Relaxed structures from a DFT study of Ni(CH3NC(CH3)NCH2)(Me-amd) adsorbed on Ni-terminated δ-Ni2Si(100) (axes b < a < c)

They can include metastable forms and reference structures, such as a clean host or a free molecule. Learned potentials proposed many of the starting structures, and made any amorphous part.

A slab (C8H17N4Ni73Si36), relaxed in rev-vdW-DF2 with the first 48 atoms held:
138
Lattice="13.1821 0 0 -5.6624 11.904 0 0 0 25" pbc="T T F"
Ni -0.02 1.707 6
Ni 10.021 3.691 6
Ni 6.881 5.675 6
Ni 3.74 7.659 6
Ni 0.599 9.643 6
Ni -2.542 11.627 6
Ni 4.464 1.849 6.646
Ni 1.323 3.833 6.646
Ni -1.818 5.817 6.646
Ni 8.223 7.801 6.646
Ni 5.083 9.785 6.646
Ni 1.942 11.769 6.646
Si 8.826 1.8 6.872
Si 5.686 3.784 6.872
Si 2.545 5.768 6.872
Si -0.596 7.752 6.872
Si -3.737 9.736 6.872
Si 6.305 11.72 6.872
Si 2.235 1.8 7.232
Si -0.905 3.784 7.232
Si 9.136 5.768 7.232
Si 5.995 7.752 7.232
Si 2.854 9.736 7.232
Si -0.286 11.72 7.232
Ni 11.055 1.849 7.459
Ni 7.914 3.833 7.459
Ni 4.773 5.817 7.459
Ni 1.632 7.801 7.459
Ni -1.508 9.785 7.459
Ni -4.649 11.769 7.459
Ni 6.571 1.707 8.104
Ni 3.43 3.691 8.104
Ni 0.289 5.675 8.104
Ni -2.851 7.659 8.104
Ni 7.19 9.643 8.104
Ni 4.049 11.627 8.104
Ni 3.47 0.277 8.508
Ni 0.33 2.261 8.508
Ni 10.371 4.245 8.508
Ni 7.23 6.229 8.508
Ni 4.09 8.213 8.508
Ni 0.949 10.197 8.508
Ni 12.169 0.135 9.154
Ni 9.028 2.119 9.154
Ni 5.887 4.103 9.154
Ni 2.747 6.087 9.154
Ni -0.394 8.071 9.154
Ni -3.535 10.055 9.154
Si 7.799 0.187 9.325
Si 4.661 2.173 9.345
Si 8.426 8.119 9.35
Si 5.291 10.097 9.347
Si 1.525 4.159 9.363
Si -1.617 6.136 9.355
Si 4.962 6.1 9.748
Si 1.195 0.152 9.774
Si 11.223 2.125 9.782
Si 8.084 4.13 9.793
Si 1.82 8.073 9.796
Si -1.327 10.063 9.783
Ni 5.553 0.108 9.916
Ni 2.422 2.103 9.927
Ni -0.723 4.074 9.926
Ni 9.316 6.057 9.925
Ni 6.189 8.034 9.945
Ni 3.036 10.031 9.888
Ni 6.901 2.214 10.521
Ni 0.609 6.198 10.543
Ni -2.531 8.169 10.53
Ni 10.019 0.206 10.598
Ni 3.78 4.269 10.573
Ni 7.509 10.144 10.565
Ni 0.002 1.765 11.025
Ni 10.052 3.749 11.028
Ni 3.804 7.625 11.018
Ni 0.649 9.688 11.032
Ni -2.501 11.669 11.032
Ni 6.838 5.74 11.079
Ni 4.438 1.824 11.571
Ni 1.298 3.796 11.594
Ni -1.841 5.794 11.586
Ni 8.194 7.777 11.585
Ni 5.058 9.735 11.563
Ni 1.918 11.767 11.561
Ni 11.031 1.827 12.192
Si 5.629 3.709 12.2
Ni 7.898 3.796 12.193
Ni 1.625 7.741 12.23
Si -3.764 9.67 12.222
Ni -1.508 9.746 12.202
Si 2.783 9.761 12.167
Si 6.246 11.651 12.18
Ni -4.658 11.767 12.172
Si 8.778 1.707 12.257
Si 2.225 1.776 12.26
Si -0.929 3.768 12.26
Si 2.462 5.657 12.303
Si 9.103 5.758 12.256
Si -0.634 7.661 12.303
Si -0.298 11.703 12.251
Ni 4.706 5.747 12.445
Si 6.013 7.753 12.366
Ni 6.534 1.684 12.877
Ni 3.385 3.606 12.928
Ni 0.244 5.615 12.917
Ni -2.875 7.623 12.885
Ni 7.219 9.702 12.934
Ni 4.028 11.539 13.011
Ni 3.853 8.318 13.415
N 5.719 7.464 14.169
C 5.341 6.057 14.304
H 6.215 5.422 14.524
N 6.954 9.299 14.781
N 3.848 11.265 14.896
H 4.542 5.889 15.043
H 10.576 1.148 15.117
N 3.168 9.022 15.064
C 6.275 8.248 15.159
H 2.563 7.034 15.329
H -5.031 10.926 15.315
C 3.226 10.267 15.546
C 9.777 0.6 15.635
H 8.897 1.27 15.671
H 1.309 8.205 15.748
C 2.397 8.015 15.795
C 7.446 10.234 15.79
H 6.612 10.826 16.207
C 6.034 7.897 16.594
H 7.963 9.718 16.615
H 10.117 0.408 16.667
H 5.378 7.025 16.682
H 2.697 7.942 16.855
H 1.572 10.052 16.909
C 2.552 10.545 16.876
H 2.394 11.615 17.035
H 6.982 7.673 17.108
H 5.568 8.748 17.116
H 3.14 10.155 17.723

A slab (C8H17N4Ni73Si36), relaxed in rev-vdW-DF2 with the first 48 atoms held:
138
Lattice="13.1821 0 0 -5.6624 11.904 0 0 0 25" pbc="T T F"
Ni -0.02 1.707 6
Ni 10.021 3.691 6
Ni 6.881 5.675 6
Ni 3.74 7.659 6
Ni 0.599 9.643 6
Ni -2.542 11.627 6
Ni 4.464 1.849 6.646
Ni 1.323 3.833 6.646
Ni -1.818 5.817 6.646
Ni 8.223 7.801 6.646
Ni 5.083 9.785 6.646
Ni 1.942 11.769 6.646
Si 8.826 1.8 6.872
Si 5.686 3.784 6.872
Si 2.545 5.768 6.872
Si -0.596 7.752 6.872
Si -3.737 9.736 6.872
Si 6.305 11.72 6.872
Si 2.235 1.8 7.232
Si -0.905 3.784 7.232
Si 9.136 5.768 7.232
Si 5.995 7.752 7.232
Si 2.854 9.736 7.232
Si -0.286 11.72 7.232
Ni 11.055 1.849 7.459
Ni 7.914 3.833 7.459
Ni 4.773 5.817 7.459
Ni 1.632 7.801 7.459
Ni -1.508 9.785 7.459
Ni -4.649 11.769 7.459
Ni 6.571 1.707 8.104
Ni 3.43 3.691 8.104
Ni 0.289 5.675 8.104
Ni -2.851 7.659 8.104
Ni 7.19 9.643 8.104
Ni 4.049 11.627 8.104
Ni 3.47 0.277 8.508
Ni 0.33 2.261 8.508
Ni 10.371 4.245 8.508
Ni 7.23 6.229 8.508
Ni 4.09 8.213 8.508
Ni 0.949 10.197 8.508
Ni 12.169 0.135 9.154
Ni 9.028 2.119 9.154
Ni 5.887 4.103 9.154
Ni 2.747 6.087 9.154
Ni -0.394 8.071 9.154
Ni -3.535 10.055 9.154
Si 8.422 8.111 9.244
Si 4.666 2.167 9.341
Si 1.523 4.151 9.35
Si 7.809 0.179 9.363
Si -1.61 6.129 9.354
Si 5.277 10.123 9.363
Si 4.968 6.13 9.688
Si 1.187 0.155 9.787
Si 11.232 2.119 9.804
Si 8.096 4.121 9.795
Si 1.821 8.081 9.79
Si -1.325 10.066 9.78
Ni 5.559 0.108 9.932
Ni 2.432 2.107 9.94
Ni -0.726 4.068 9.93
Ni 9.327 6.042 9.908
Ni 6.169 8.059 9.884
Ni 3.036 10.017 9.94
Ni 10.027 0.227 10.539
Ni 6.926 2.216 10.523
Ni 0.6 6.193 10.521
Ni 3.806 4.314 10.6
Ni -2.515 8.14 10.565
Ni 7.471 10.167 10.59
Ni 0.037 1.771 11.039
Ni 0.649 9.705 11.03
Ni -2.527 11.673 11.047
Ni 10.055 3.715 11.066
Ni 6.774 5.689 11.083
Ni 3.783 7.535 11.106
Ni 8.212 7.774 11.42
Ni 4.419 1.835 11.572
Ni 1.342 3.809 11.582
Ni -1.863 5.798 11.602
Ni 5.056 9.726 11.599
Ni 1.927 11.761 11.598
Si 5.648 3.714 12.039
Si -3.761 9.694 12.021
Si 5.907 7.702 12.14
Ni 11.076 1.755 12.225
Ni 7.896 3.824 12.235
Si 2.539 5.719 12.151
Si 9.122 5.771 12.234
Ni 1.585 7.78 12.213
Ni -1.499 9.762 12.188
Ni -4.697 11.745 12.236
Si 8.796 1.739 12.326
Si 2.22 1.779 12.294
Si -0.916 3.754 12.255
Si -0.684 7.651 12.254
Si 2.835 9.706 12.27
Si -0.3 11.723 12.267
Si 6.25 11.522 12.409
Ni 4.822 5.757 12.82
Ni 6.526 1.703 12.876
Ni 0.282 5.627 12.858
Ni 4.013 11.573 12.908
Ni 3.436 3.665 12.967
Ni -2.962 7.7 12.99
Ni 7.273 9.433 12.995
Ni 7.39 6.705 13.52
N 4.829 5.132 14.663
N 7.594 8.435 14.691
C 3.684 4.33 14.825
N -3.249 8.225 14.827
H 2.772 4.915 14.997
N 7.103 5.468 14.995
H 5.543 8.094 15.013
H -1.243 7.763 15.204
C 5.995 4.813 15.297
C 8.799 8.665 15.33
H 9.106 5.893 15.426
H 3.759 3.446 15.47
H -1.637 9.476 15.455
H 8.705 4.17 15.553
C -2.013 8.445 15.586
C 6.394 8.518 15.56
C 8.329 5.189 15.748
H 5.823 2.745 15.804
H 6.136 9.557 15.822
C 5.981 3.709 16.322
H 6.528 7.931 16.484
C -4.398 9.448 16.621
H -2.146 8.244 16.661
H -3.487 10.047 16.723
H 7.925 10.126 16.656
H 8.183 5.313 16.836
H 6.92 3.637 16.876
H 5.159 3.839 17.039
H 8.72 8.78 17.497

A slab (C8H17N4Ni73Si36), relaxed in rev-vdW-DF2 with the first 48 atoms held:
138
Lattice="13.1821 0 0 -5.6624 11.904 0 0 0 25" pbc="T T F"
Ni -0.02 1.707 6
Ni 10.021 3.691 6
Ni 6.881 5.675 6
Ni 3.74 7.659 6
Ni 0.599 9.643 6
Ni -2.542 11.627 6
Ni 4.464 1.849 6.646
Ni 1.323 3.833 6.646
Ni -1.818 5.817 6.646
Ni 8.223 7.801 6.646
Ni 5.083 9.785 6.646
Ni 1.942 11.769 6.646
Si 8.826 1.8 6.872
Si 5.686 3.784 6.872
Si 2.545 5.768 6.872
Si -0.596 7.752 6.872
Si -3.737 9.736 6.872
Si 6.305 11.72 6.872
Si 2.235 1.8 7.232
Si -0.905 3.784 7.232
Si 9.136 5.768 7.232
Si 5.995 7.752 7.232
Si 2.854 9.736 7.232
Si -0.286 11.72 7.232
Ni 11.055 1.849 7.459
Ni 7.914 3.833 7.459
Ni 4.773 5.817 7.459
Ni 1.632 7.801 7.459
Ni -1.508 9.785 7.459
Ni -4.649 11.769 7.459
Ni 6.571 1.707 8.104
Ni 3.43 3.691 8.104
Ni 0.289 5.675 8.104
Ni -2.851 7.659 8.104
Ni 7.19 9.643 8.104
Ni 4.049 11.627 8.104
Ni 3.47 0.277 8.508
Ni 0.33 2.261 8.508
Ni 10.371 4.245 8.508
Ni 7.23 6.229 8.508
Ni 4.09 8.213 8.508
Ni 0.949 10.197 8.508
Ni 12.169 0.135 9.154
Ni 9.028 2.119 9.154
Ni 5.887 4.103 9.154
Ni 2.747 6.087 9.154
Ni -0.394 8.071 9.154
Ni -3.535 10.055 9.154
Si 8.427 8.114 9.339
Si 5.293 10.104 9.343
Si 7.787 0.184 9.37
Si 4.662 2.163 9.365
Si 1.525 4.152 9.354
Si -1.609 6.141 9.373
Si 1.205 0.148 9.79
Si 11.233 2.122 9.787
Si 8.094 4.123 9.771
Si 4.945 6.104 9.782
Si 1.805 8.075 9.788
Si -1.329 10.072 9.764
Ni 2.42 2.086 9.934
Ni -0.72 4.078 9.925
Ni 9.325 6.053 9.931
Ni 6.179 8.043 9.921
Ni 3.048 10.03 9.884
Ni 5.542 0.107 9.985
Ni 6.877 2.216 10.55
Ni 3.759 4.203 10.533
Ni 0.624 6.192 10.547
Ni -2.531 8.166 10.518
Ni 7.521 10.161 10.523
Ni 10.015 0.217 10.6
Ni 0.011 1.759 11.034
Ni 10.075 3.744 11.028
Ni 6.897 5.75 11.025
Ni 3.758 7.726 11.033
Ni 0.655 9.701 10.962
Ni -2.486 11.666 11.094
Ni 4.463 1.808 11.615
Ni 1.313 3.808 11.584
Ni -1.82 5.805 11.611
Ni 8.216 7.776 11.566
Ni 5.062 9.758 11.585
Ni 1.89 11.742 11.611
Si 8.793 1.76 12.099
Ni -1.458 9.712 12.133
Ni 11.048 1.816 12.221
Si 5.635 3.743 12.213
Ni 7.915 3.859 12.158
Ni 4.741 5.812 12.207
Ni 1.592 7.77 12.233
Si -3.75 9.677 12.176
Si 2.857 9.724 12.176
Si 6.246 11.626 12.224
Ni -4.678 11.751 12.213
Si 2.236 1.784 12.265
Si -0.91 3.758 12.253
Si 2.485 5.698 12.291
Si 9.14 5.778 12.267
Si 5.99 7.745 12.261
Si -0.638 7.648 12.424
Si -0.337 11.747 12.544
Ni 6.62 1.778 12.902
Ni 3.408 3.665 12.892
Ni 0.269 5.604 12.927
Ni -2.884 7.647 12.899
Ni 7.199 9.599 12.868
Ni 4.003 11.646 13.053
Ni 0.987 9.952 13.443
H -2.177 10.404 14.305
N -0.374 11.47 14.427
N 6.611 1.448 14.758
N 3.488 11.276 14.878
C 4.751 11.801 14.894
N 2.007 9.489 15.029
H 10.516 0.959 15.144
H 7.692 3.206 15.075
C -1.507 10.79 15.085
H 5.626 11.173 15.115
C 6.025 0.396 15.26
H 0.572 8.002 15.367
C 3.093 10.109 15.453
C 7.429 2.295 15.624
H 2.235 7.447 15.604
H -1.186 9.931 15.696
H -2.077 11.496 15.711
C 1.552 8.302 15.754
H 8.362 1.774 15.903
H 4.286 8.6 16.407
H 6.891 2.58 16.543
C 3.863 9.591 16.64
C 6.134 0.052 16.72
H 1.46 8.49 16.839
H 4.681 10.268 16.908
H 0.234 10.903 16.902
H 7.154 0.246 17.076
H 5.447 0.666 17.326
H 3.213 9.464 17.518

A slab (C8H17N4Ni73Si36), relaxed in rev-vdW-DF2 with the first 48 atoms held:
138
Lattice="13.1821 0 0 -5.6624 11.904 0 0 0 25" pbc="T T F"
Ni -0.02 1.707 6
Ni 10.021 3.691 6
Ni 6.881 5.675 6
Ni 3.74 7.659 6
Ni 0.599 9.643 6
Ni -2.542 11.627 6
Ni 4.464 1.849 6.646
Ni 1.323 3.833 6.646
Ni -1.818 5.817 6.646
Ni 8.223 7.801 6.646
Ni 5.083 9.785 6.646
Ni 1.942 11.769 6.646
Si 8.826 1.8 6.872
Si 5.686 3.784 6.872
Si 2.545 5.768 6.872
Si -0.596 7.752 6.872
Si -3.737 9.736 6.872
Si 6.305 11.72 6.872
Si 2.235 1.8 7.232
Si -0.905 3.784 7.232
Si 9.136 5.768 7.232
Si 5.995 7.752 7.232
Si 2.854 9.736 7.232
Si -0.286 11.72 7.232
Ni 11.055 1.849 7.459
Ni 7.914 3.833 7.459
Ni 4.773 5.817 7.459
Ni 1.632 7.801 7.459
Ni -1.508 9.785 7.459
Ni -4.649 11.769 7.459
Ni 6.571 1.707 8.104
Ni 3.43 3.691 8.104
Ni 0.289 5.675 8.104
Ni -2.851 7.659 8.104
Ni 7.19 9.643 8.104
Ni 4.049 11.627 8.104
Ni 3.47 0.277 8.508
Ni 0.33 2.261 8.508
Ni 10.371 4.245 8.508
Ni 7.23 6.229 8.508
Ni 4.09 8.213 8.508
Ni 0.949 10.197 8.508
Ni 12.169 0.135 9.154
Ni 9.028 2.119 9.154
Ni 5.887 4.103 9.154
Ni 2.747 6.087 9.154
Ni -0.394 8.071 9.154
Ni -3.535 10.055 9.154
Si 4.638 2.16 9.241
Si 7.819 0.176 9.32
Si 1.53 4.139 9.408
Si -1.616 6.143 9.354
Si 8.426 8.122 9.353
Si 5.283 10.105 9.35
Si 1.202 0.15 9.797
Si 11.229 2.13 9.782
Si 8.103 4.116 9.774
Si 4.948 6.108 9.774
Si 1.801 8.07 9.785
Si -1.348 10.08 9.81
Ni 5.57 0.109 9.859
Ni -0.718 4.08 9.907
Ni 9.319 6.058 9.93
Ni 6.184 8.049 9.925
Ni 3.03 10.014 9.923
Ni 2.409 2.07 10.004
Ni 10.029 0.226 10.519
Ni 0.624 6.162 10.534
Ni -2.533 8.179 10.53
Ni 6.946 2.194 10.567
Ni 3.711 4.214 10.568
Ni 7.538 10.199 10.562
Ni -0.008 1.756 11.002
Ni 10.068 3.749 11.029
Ni 6.904 5.72 11.03
Ni 3.748 7.691 11.028
Ni 0.625 9.671 11.044
Ni -2.544 11.741 11.158
Ni 4.537 1.89 11.43
Ni -1.834 5.813 11.585
Ni 8.196 7.771 11.58
Ni 5.031 9.718 11.571
Ni 1.931 11.76 11.559
Ni 1.353 3.698 11.68
Si 5.701 3.781 11.973
Si -0.267 11.64 12.108
Ni 11.016 1.809 12.201
Si -0.916 3.762 12.204
Ni 7.936 3.813 12.211
Ni 4.735 5.806 12.206
Ni 1.607 7.736 12.22
Si -3.826 9.655 12.235
Ni -1.557 9.737 12.218
Si 6.183 11.601 12.192
Si 8.77 1.714 12.292
Si 2.478 5.631 12.252
Si 9.129 5.763 12.267
Si 5.973 7.715 12.261
Si 2.811 9.703 12.254
Ni -4.771 11.74 12.316
Si -0.652 7.67 12.354
Si 2.264 1.741 12.55
Ni 0.258 5.608 12.889
Ni -2.899 7.632 12.911
Ni 7.113 9.565 12.9
Ni 4.004 11.563 12.885
Ni 6.528 1.694 12.991
Ni 3.571 3.621 13.012
Ni 4.177 0.847 13.6
N 1.28 0.984 14.048
H 0.211 2.777 14.284
H 12.4 1.331 14.59
C 0.223 1.768 14.716
N 5.532 1.833 14.709
N 4.163 3.707 14.845
C 1.846 0.025 14.89
C 6.769 1.236 14.9
N -2.526 11.778 14.88
H 6.78 0.148 15.003
H 2.667 5.126 15.199
H -2.096 9.737 15.248
C 5.175 3.023 15.325
H 7.554 1.777 15.435
H 4.309 5.732 15.499
H 7.41 11.226 15.476
C 3.649 4.853 15.604
H -4.452 10.059 15.727
C -1.91 10.733 15.69
H -0.824 10.889 15.706
H 0.456 1.87 15.788
C -4.724 11.124 15.782
H 6.957 3.844 16.162
C 5.986 3.451 16.514
H 3.529 4.612 16.672
H -2.281 10.742 16.728
H -4.63 11.438 16.835
H 5.5 4.245 17.085
H 6.193 2.602 17.18
